Relaxed structures: I41/amd Sn(110) on Fm-3m Ag(100)

5 cells of Sn(110) on 8 of Ag(100), with [1-10] along [010]; the film is strained by +2.5% and −1.1% in the plane and −0.2% along its normal. The learned potential PET-MAD placed the film on the substrate, for up to three pairs of terminations. DFT then relaxed up to 6 Å on each side of the interface, with the rest of the substrate held and the rest of the film rigid, and the same atoms of each slab alone.

The interface (Ag48Sn30), relaxed in r2SCAN+rVV10:
78
Lattice="-5.7737 5.7737 0 -2.8869 -8.6606 0 0 0 35.84" pbc="T T F"
Ag -4.333 -4.329 6.597
Ag -1.446 -4.329 6.597
Ag -7.22 -1.442 6.597
Ag -4.333 -1.442 6.597
Ag -1.446 -1.442 6.597
Ag -4.333 1.445 6.597
Ag -1.446 1.445 6.597
Ag -4.333 4.332 6.597
Ag -2.889 -5.774 8.604
Ag -5.776 -2.887 8.604
Ag -2.889 -2.887 8.604
Ag -5.776 0 8.604
Ag -2.889 0 8.604
Ag -0.002 0 8.604
Ag -5.776 2.887 8.604
Ag -2.889 2.887 8.604
Ag -4.33 -7.215 10.65
Ag -7.216 -4.329 10.65
Ag -4.33 -4.329 10.65
Ag -1.443 -4.329 10.65
Ag -7.216 -1.442 10.65
Ag -4.33 -1.442 10.65
Ag -1.443 -1.442 10.65
Ag -4.33 1.445 10.65
Ag -5.768 -5.775 12.718
Ag -2.888 -5.776 12.708
Ag -5.771 -2.891 12.709
Ag -2.874 -2.883 12.703
Ag -5.78 -0.013 12.714
Ag -2.887 -0.001 12.708
Ag -5.77 2.882 12.704
Ag -5.774 5.765 12.703
Ag -1.443 -4.326 14.75
Ag -4.319 -1.455 14.747
Ag -4.336 1.427 14.744
Ag -1.434 1.426 14.747
Ag -4.3 -4.312 14.755
Ag -7.241 -1.483 14.76
Ag -1.429 -1.45 14.774
Ag -4.34 4.325 14.756
Ag -5.737 -5.765 16.666
Ag -5.804 -0.078 16.679
Ag -2.841 -2.832 16.775
Ag -0.034 -0.051 16.797
Ag -2.897 -5.739 16.875
Ag -5.773 -2.928 16.898
Ag -2.941 0.059 16.893
Ag -5.711 2.794 16.929
Sn -7.625 -1.69 19.023
Sn -1.436 -1.414 18.966
Sn -3.876 -3.799 19.141
Sn -5.481 0.557 19.267
Sn -3.232 2.653 19.317
Sn -3.059 0.055 21.022
Sn -4.938 4.292 21.038
Sn -3.614 -6.224 21.09
Sn -1.458 -3.793 21.099
Sn -5.451 -2.179 21.074
Sn -4.431 1.962 23.128
Sn -5.021 -4.465 23.183
Sn -2.712 -2.134 23.232
Sn -6.706 -0.322 23.17
Sn -0.383 0.193 23.215
Sn -2.824 -4.939 25.196
Sn -6.866 -3.207 25.196
Sn -4.556 -0.897 25.196
Sn -2.247 1.412 25.196
Sn -6.289 3.144 25.196
Sn -6.016 -5.239 27.318
Sn -3.707 -2.929 27.318
Sn -7.748 -1.197 27.318
Sn -1.397 -0.62 27.318
Sn -5.439 1.112 27.318
Sn -3.991 -6.095 29.311
Sn -1.681 -3.785 29.311
Sn -5.723 -2.053 29.311
Sn -3.413 0.256 29.311
Sn -5.146 4.298 29.311

The strained slab of I41/amd Sn(110) alone (Sn30), relaxed in r2SCAN+rVV10:
30
Lattice="-5.7737 5.7737 0 -2.8869 -8.6606 0 0 0 24" pbc="T T F"
Sn -3.873 -3.812 6.874
Sn -7.915 -2.079 6.874
Sn -1.564 -1.502 6.874
Sn -5.605 0.23 6.875
Sn -3.295 2.539 6.875
Sn -3.715 -6.227 8.784
Sn -1.406 -3.917 8.784
Sn -5.448 -2.185 8.783
Sn -3.138 0.124 8.784
Sn -4.871 4.166 8.783
Sn -5.045 -4.559 10.992
Sn -2.735 -2.25 10.992
Sn -6.777 -0.518 10.992
Sn -0.426 0.06 10.992
Sn -4.467 1.792 10.992
Sn -2.788 -4.914 12.989
Sn -6.829 -3.182 12.989
Sn -4.52 -0.873 12.989
Sn -2.21 1.437 12.989
Sn -6.252 3.169 12.989
Sn -5.979 -5.214 15.111
Sn -3.67 -2.905 15.111
Sn -7.711 -1.173 15.111
Sn -1.36 -0.595 15.111
Sn -5.402 1.137 15.111
Sn -3.954 -6.07 17.104
Sn -1.645 -3.761 17.104
Sn -5.686 -2.029 17.104
Sn -3.377 0.281 17.104
Sn -5.109 4.323 17.104
